Relaxed crystal structures

Ag2SiO5 (P4/mmm), relaxed in r2SCAN:
{"group": "P4/mmm", "cell": {"a": 5.772, "c": 3.519}, "sites": [["Ag", "2e", 0, 0.5, 0.5], ["Si", "1b", 0, 0, 0.5], ["O", "1a", 0, 0, 0], ["O", "4k", 0.214, 0.214, 0.5]]}

Ag2SiO5 (I41/a), relaxed in r2SCAN:
{"group": "I4_1/a", "origin": 1, "cell": {"a": 7.425, "c": 7.379}, "sites": [["Ag", "8c", 0, 0.25, 0.125], ["Si", "4b", 0, 0, 0.5], ["O", "4a", 0, 0, 0], ["O", "16f", 0.0424, 0.1776, 0.3779]]}

Ag2SiO5 (P21), relaxed in r2SCAN:
{"group": "P2_1", "cell": {"a": 6.239, "b": 4.65, "c": 7.207, "beta": 78.46}, "sites": [["Ag", "2a", 0.5676, 0.7965, 0.1534], ["Ag", "2a", 0.1193, 0.4029, 0.3853], ["Si", "2a", 0.0494, 0.9214, 0.1173], ["O", "2a", 0.2747, 0.0777, 0.1389], ["O", "2a", -0.0973, 0.7812, 0.3053], ["O", "2a", 0.8932, 0.1645, 0.0424], ["O", "2a", 0.5483, 0.3235, 0.3714], ["O", "2a", 0.6396, 0.3375, 0.5067]]}

Ag2SiO5 (C2/m), relaxed in r2SCAN:
{"group": "C2/m", "cell": {"a": 12.045, "b": 12.441, "c": 7.227, "beta": 93.39}, "sites": [["Ag", "8j", 0.1198, 0.1294, 0.7969], ["Ag", "8j", 0.1304, 0.1274, 0.1947], ["Si", "4g", 0, 0.319, 0], ["Si", "4i", 0.314, 0, 0.9961], ["O", "4h", 0, 0.0504, 0.5], ["O", "4i", 0.2328, 0, 0.8067], ["O", "4i", 0.2438, 0, 0.1827], ["O", "4i", 0.4835, 0, 0.5771], ["O", "8j", 0.006, 0.2462, 0.1882], ["O", "8j", 0.1107, 0.3926, 0.0018], ["O", "8j", 0.2302, 0.2676, 0.57]]}

Ag2SiO5 (P21), relaxed in r2SCAN:
{"group": "P2_1", "cell": {"a": 6.993, "b": 4.486, "c": 36.828, "beta": 91.11}, "sites": [["Ag", "2a", 0.619, 0.8966, 0.0333], ["Ag", "2a", 0.3507, 0.4708, 0.0625], ["Ag", "2a", 0.1245, 0.0854, 0.1058], ["Ag", "2a", 0.8521, 0.5118, 0.0768], ["Ag", "2a", 0.9004, 0.5808, 0.1732], ["Ag", "2a", 0.172, 0.0031, 0.2027], ["Ag", "2a", 0.3999, 0.4029, 0.2438], ["Ag", "2a", 0.6758, 0.972, 0.2158], ["Ag", "2a", 0.6252, 0.9799, 0.3017], ["Ag", "2a", 0.1701, 0.369, 0.3532], ["Si", "2a", 0.1107, 0.9535, 0.0177], ["Si", "2a", 0.6213, 0.029, 0.1217], ["Si", "2a", 0.4038, 0.5304, 0.1562], ["Si", "2a", 0.9106, 0.4388, 0.262], ["Si", "2a", 0.1324, 0.9426, 0.2984], ["O", "2a", 0.3153, 0.1029, 0.011], ["O", "2a", 0.1001, 0.7983, 0.0575], ["O", "2a", 0.936, 0.1999, 0.0138], ["O", "2a", 0.8263, 0.8796, 0.1293], ["O", "2a", 0.606, 0.1844, 0.0818], ["O", "2a", 0.447, 0.7819, 0.1246], ["O", "2a", 0.1978, 0.3825, 0.1496], ["O", "2a", 0.4215, 0.691, 0.1958], ["O", "2a", 0.5772, 0.2823, 0.153], ["O", "2a", 0.706, 0.5882, 0.2674], ["O", "2a", 0.9302, 0.2918, 0.2216], ["O", "2a", 0.0881, 0.6727, 0.2692], ["O", "2a", 0.3263, 0.1078, 0.2871], ["O", "2a", 0.1384, 0.8491, 0.3405], ["O", "2a", 0.946, 0.1733, 0.2927], ["O", "2a", 0.5742, 0.3228, 0.351], ["O", "2a", 0.6718, 0.5499, 0.3533], ["O", "2a", 0.3269, 0.6211, 0.4115], ["O", "2a", 0.3934, 0.8689, 0.409], ["O", "2a", 0.9339, 0.248, 0.4051], ["O", "2a", 0.85, 1.0121, 0.4037], ["O", "2a", 0.078, -0.1833, 0.4669], ["O", "2a", 0.1485, 0.0619, 0.4677], ["O", "2a", 0.6519, 0.1276, 0.4741], ["O", "2a", 0.6266, 0.3866, 0.4667]]}

Ag2SiO5 (P-1), relaxed in r2SCAN:
{"group": "P-1", "cell": {"a": 6.284, "b": 6.287, "c": 6.973, "alpha": 113.39, "beta": 111.46, "gamma": 90.01}, "sites": [["Ag", "1a", 0, 0, 0], ["Ag", "1e", 0.5, 0.5, 0], ["Ag", "2i", 0.1819, 0.6784, 0.35], ["Si", "2i", 0.2496, 0.2503, 0.5006], ["O", "2i", 0.1029, 0.984, 0.3309], ["O", "2i", 0.1454, 0.4042, 0.6876], ["O", "2i", 0.2351, 0.351, 0.3135], ["O", "2i", 0.4193, 0.9186, 0.9391], ["O", "2i", 0.4869, 0.7427, 0.3287]]}

Ag2SiO5 (P1), relaxed in r2SCAN:
{"group": "P1", "cell": {"a": 10.286, "b": 10.293, "c": 21.561, "alpha": 91.06, "beta": 90.85, "gamma": 116.08}, "sites": [["Ag", "1a", 0, 0, 0], ["Ag", "1a", 0.1147, 0.8647, 0.8881], ["Ag", "1a", 0.1171, 0.8661, 0.113], ["Ag", "1a", 0.1217, 0.3714, 0.7756], ["Ag", "1a", 0.1247, 0.3732, 0.0009], ["Ag", "1a", 0.2369, 0.7366, 0.7756], ["Ag", "1a", 0.241, 0.7388, 0.9984], ["Ag", "1a", 0.2499, 0.2475, 0.8879], ["Ag", "1a", 0.251, 0.2499, 0.1133], ["Ag", "1a", 0.3633, 0.1142, 0.775], ["Ag", "1a", 0.3649, 0.1172, 0.0002], ["Ag", "1a", 0.3739, 0.6257, 0.8897], ["Ag", "1a", 0.3775, 0.6274, 0.1127], ["Ag", "1a", 0.4903, 0.9913, 0.8873], ["Ag", "1a", 0.4926, 0.9923, 0.1123], ["Ag", "1a", 0.4974, 0.4979, 0.7749], ["Ag", "1a", 0.5, 0.4999, 0.0001], ["Ag", "1a", 0.6148, 0.3646, 0.8881], ["Ag", "1a", 0.6171, 0.366, 0.1131], ["Ag", "1a", 0.6217, 0.8714, 0.7756], ["Ag", "1a", 0.6247, 0.8731, 0.0009], ["Ag", "1a", 0.7369, 0.2365, 0.7755], ["Ag", "1a", 0.741, 0.2387, 0.9984], ["Ag", "1a", 0.7499, 0.7475, 0.8879], ["Ag", "1a", 0.7513, 0.75, 0.1132], ["Ag", "1a", 0.863, 0.6141, 0.775], ["Ag", "1a", 0.8648, 0.6171, 0.0002], ["Ag", "1a", 0.8739, 0.1257, 0.8897], ["Ag", "1a", 0.8775, 0.1275, 0.1128], ["Ag", "1a", 0.9903, 0.4913, 0.8873], ["Ag", "1a", 0.9926, 0.4924, 0.1123], ["Ag", "1a", 0.9973, 0.9979, 0.7748], ["Si", "1a", 0.0065, 0.7059, 0.2392], ["Si", "1a", 0.0502, 0.2483, 0.2409], ["Si", "1a", 0.0637, 0.6153, 0.6478], ["Si", "1a", 0.107, 0.1576, 0.6484], ["Si", "1a", 0.2437, 0.9354, 0.6481], ["Si", "1a", 0.2857, 0.4788, 0.6484], ["Si", "1a", 0.3282, 0.8842, 0.2394], ["Si", "1a", 0.3701, 0.4282, 0.2404], ["Si", "1a", 0.5065, 0.2057, 0.2393], ["Si", "1a", 0.5504, 0.7481, 0.2407], ["Si", "1a", 0.5638, 0.115, 0.6476], ["Si", "1a", 0.607, 0.6575, 0.6484], ["Si", "1a", 0.7436, 0.4353, 0.648], ["Si", "1a", 0.7857, 0.9787, 0.6482], ["Si", "1a", 0.8282, 0.3844, 0.2395], ["Si", "1a", 0.8702, 0.9284, 0.2404], ["O", "1a", 0.0089, 0.6802, 0.1644], ["O", "1a", 0.0459, 0.6273, 0.7224], ["O", "1a", 0.0477, 0.6781, 0.943], ["O", "1a", 0.0671, 0.1865, 0.9451], ["O", "1a", 0.0681, 0.2361, 0.1662], ["O", "1a", 0.1041, 0.1835, 0.7232], ["O", "1a", 0.1364, 0.7766, 0.6187], ["O", "1a", 0.1404, 0.5501, 0.3815], ["O", "1a", 0.1718, 0.7815, 0.2681], ["O", "1a", 0.1741, 0.5461, 0.6341], ["O", "1a", 0.1749, 0.046, 0.6346], ["O", "1a", 0.1805, 0.5578, 0.8365], ["O", "1a", 0.1806, 0.0509, 0.8351], ["O", "1a", 0.1829, 0.5586, 0.0576], ["O", "1a", 0.1838, 0.0532, 0.0587], ["O", "1a", 0.2008, 0.9707, 0.4067], ["O", "1a", 0.2093, 0.3548, 0.2702], ["O", "1a", 0.2098, 0.3134, 0.6195], ["O", "1a", 0.2569, 0.919, 0.7227], ["O", "1a", 0.2704, 0.6044, 0.3777], ["O", "1a", 0.2828, 0.9158, 0.4044], ["O", "1a", 0.3042, 0.8852, 0.1645], ["O", "1a", 0.3052, 0.9252, 0.9429], ["O", "1a", 0.3097, 0.4394, 0.9453], ["O", "1a", 0.3101, 0.4771, 0.7233], ["O", "1a", 0.3459, 0.7482, 0.515], ["O", "1a", 0.3564, 0.445, 0.1658], ["O", "1a", 0.403, 0.0499, 0.268], ["O", "1a", 0.4047, 0.0082, 0.6183], ["O", "1a", 0.4158, 0.1972, 0.4913], ["O", "1a", 0.431, 0.3113, 0.8293], ["O", "1a", 0.4318, 0.8058, 0.8305], ["O", "1a", 0.4336, 0.3137, 0.053], ["O", "1a", 0.4344, 0.8059, 0.0516], ["O", "1a", 0.4395, 0.3178, 0.2533], ["O", "1a", 0.4402, 0.8177, 0.2542], ["O", "1a", 0.4419, 0.581, 0.6194], ["O", "1a", 0.4716, 0.8183, 0.5032], ["O", "1a", 0.4772, 0.5869, 0.2699], ["O", "1a", 0.4978, 0.1437, 0.4834], ["O", "1a", 0.5091, 0.18, 0.1644], ["O", "1a", 0.5461, 0.1269, 0.7222], ["O", "1a", 0.5477, 0.178, 0.943], ["O", "1a", 0.5672, 0.6864, 0.9452], ["O", "1a", 0.5683, 0.7359, 0.1661], ["O", "1a", 0.6043, 0.6835, 0.7232], ["O", "1a", 0.6268, 0.0421, 0.3748], ["O", "1a", 0.6367, 0.2765, 0.6186], ["O", "1a", 0.6717, 0.2818, 0.2682], ["O", "1a", 0.6741, 0.0459, 0.6337], ["O", "1a", 0.6745, 0.5457, 0.6346], ["O", "1a", 0.6805, 0.0577, 0.8365], ["O", "1a", 0.6805, 0.5509, 0.8352], ["O", "1a", 0.683, 0.0585, 0.0576], ["O", "1a", 0.6838, 0.5531, 0.0588], ["O", "1a", 0.6995, 0.4329, 0.4126], ["O", "1a", 0.7093, 0.8547, 0.2702], ["O", "1a", 0.7099, 0.8132, 0.6195], ["O", "1a", 0.7564, 0.1065, 0.3819], ["O", "1a", 0.7567, 0.4189, 0.7227], ["O", "1a", 0.8043, 0.3851, 0.1645], ["O", "1a", 0.8053, 0.4252, 0.9429], ["O", "1a", 0.8103, 0.4244, 0.402], ["O", "1a", 0.8096, 0.9395, 0.9452], ["O", "1a", 0.81, 0.9773, 0.7232], ["O", "1a", 0.8567, 0.9451, 0.1658], ["O", "1a", 0.8621, 0.262, 0.5139], ["O", "1a", 0.883, 0.6886, 0.4973], ["O", "1a", 0.9029, 0.5502, 0.268], ["O", "1a", 0.9047, 0.5084, 0.6184], ["O", "1a", 0.9309, 0.8113, 0.8293], ["O", "1a", 0.9318, 0.3059, 0.8305], ["O", "1a", 0.9345, 0.3059, 0.0516], ["O", "1a", 0.9336, 0.8137, 0.0529], ["O", "1a", 0.9403, 0.3181, 0.2545], ["O", "1a", 0.94, 0.8183, 0.2534], ["O", "1a", 0.942, 0.0808, 0.6193], ["O", "1a", 0.9768, 0.0871, 0.27], ["O", "1a", 0.9858, 0.67, 0.4816], ["O", "1a", 0.9885, 0.3384, 0.5057]]}

Ag2SiO5 (P2), relaxed in r2SCAN:
{"group": "P2", "cell": {"a": 4.636, "b": 4.65, "c": 55.263, "beta": 90.28}, "sites": [["Ag", "2e", 0.7601, 0, 0.192], ["Ag", "2e", 0.2605, 0.5018, 0.1936], ["Ag", "2e", 0.2553, 0.0082, 0.2428], ["Ag", "2e", 0.7552, 0.508, 0.2422], ["Ag", "2e", 0.7479, 0.0149, 0.2921], ["Ag", "2e", 0.2492, 0.5123, 0.2918], ["Ag", "2e", 0.2389, 0.0106, 0.3418], ["Ag", "2e", 0.7474, 0.5184, 0.3411], ["Ag", "2e", 0.6864, -0.0233, 0.39], ["Ag", "2e", 0.2004, 0.4634, 0.3901], ["Si", "2e", 0.251, 0.0018, 0.017], ["Si", "2e", 0.253, 0.5018, 0.0509], ["Si", "2e", 0.755, 0.5018, 0.0849], ["Si", "2e", 0.7569, 0.0018, 0.1186], ["Si", "2e", 0.2588, 0.0016, 0.1521], ["O", "1a", 0, 0.134, 0], ["O", "1c", 0.5, 0.8695, 0], ["O", "2e", 0.3843, 0.2518, 0.0339], ["O", "2e", 0.1197, 0.7518, 0.034], ["O", "2e", 0.504, 0.6344, 0.0679], ["O", "2e", 0.0039, 0.3691, 0.0679], ["O", "2e", 0.8902, 0.7522, 0.1017], ["O", "2e", 0.6218, 0.2515, 0.1017], ["O", "2e", 0.0099, 0.1434, 0.1351], ["O", "2e", 0.5059, 0.8601, 0.1351], ["O", "2e", 0.4369, 0.2331, 0.1687], ["O", "2e", 0.0825, 0.7697, 0.1687], ["O", "2e", 0.4867, 0.2571, 0.218], ["O", "2e", 0.0367, 0.7433, 0.2181], ["O", "2e", 0.4987, 0.2586, 0.2672], ["O", "2e", -0.0005, 0.7725, 0.2672], ["O", "2e", 0.5004, 0.2624, 0.317], ["O", "2e", -0.0059, 0.76, 0.3164], ["O", "2e", 0.4982, 0.2764, 0.3645], ["O", "2e", -0.018, 0.7589, 0.3671], ["O", "2e", 0.3786, 0.1533, 0.4105], ["O", "2e", -0.1273, 0.6522, 0.4158], ["O", "2e", -0.0825, 0.6993, 0.4375], ["O", "2e", 0.3798, 0.0839, 0.4671], ["O", "2e", 0.44, 0.3336, 0.4642], ["O", "2e", 0.1003, 0.6845, 0.507]]}

Ag2SiO5 (P-1), relaxed in r2SCAN:
{"group": "P-1", "cell": {"a": 8.526, "b": 5.482, "c": 19.86, "alpha": 93.86, "beta": 80.81, "gamma": 89.87}, "sites": [["Ag", "2i", 0.1036, -0.0153, 0.0621], ["Ag", "2i", 0.6011, -0.0101, 0.0596], ["Ag", "2i", 0.3566, 0.4832, 0.0651], ["Ag", "2i", 0.8454, 0.4895, 0.0603], ["Ag", "2i", 0.2954, -0.0395, 0.193], ["Ag", "2i", 0.8017, -0.0358, 0.1804], ["Ag", "2i", 0.0633, 0.4576, 0.1848], ["Ag", "2i", 0.5363, 0.4644, 0.188], ["Si", "2i", 0.9354, 0.2002, 0.3213], ["Si", "2i", 0.7932, 0.6994, 0.316], ["Si", "2i", 0.3011, 0.2304, 0.3352], ["Si", "2i", 0.4125, 0.7312, 0.3304], ["O", "2i", 0.0211, 0.256, 0.001], ["O", "2i", 0.5224, 0.2477, -0.0011], ["O", "2i", 0.2368, 0.2082, 0.127], ["O", "2i", 0.1913, 0.7286, 0.1273], ["O", "2i", 0.7154, 0.2303, 0.1201], ["O", "2i", 0.6718, 0.7269, 0.119], ["O", "2i", 0.9518, 0.1714, 0.2382], ["O", "2i", 0.8683, 0.6741, 0.235], ["O", "2i", 0.3921, 0.2058, 0.256], ["O", "2i", 0.3532, 0.7006, 0.2559], ["O", "2i", 0.855, 0.9522, 0.3513], ["O", "2i", 0.8366, 0.4518, 0.3505], ["O", "2i", 0.3486, 0.9879, 0.3716], ["O", "2i", 0.3531, 0.4882, 0.3703], ["O", "2i", 0.1103, 0.2311, 0.3411], ["O", "2i", 0.604, 0.7274, 0.3203], ["O", "2i", 0.0547, 0.7413, 0.4686], ["O", "2i", -0.0837, 0.7478, 0.4939], ["O", "2i", 0.5651, 0.2446, 0.4786], ["O", "2i", 0.4389, 0.2541, 0.5159]]}

Ag2SiO5 (I41/a), relaxed in r2SCAN:
{"group": "I4_1/a", "origin": 2, "cell": {"a": 16.508, "c": 6.156}, "sites": [["Ag", "16f", 0.0142, 0.1321, 0.3709], ["Ag", "16f", 0.0854, 0.4756, 0.8981], ["Si", "16f", 0.1331, 0.0024, 0.6146], ["O", "16f", 0.0211, 0.3394, 0.8059], ["O", "16f", 0.0413, 0.1685, 0.9418], ["O", "16f", 0.0536, 0.4667, 0.2645], ["O", "16f", 0.1157, 0.0563, 0.3984], ["O", "16f", 0.1786, 0.0565, 0.7987]]}
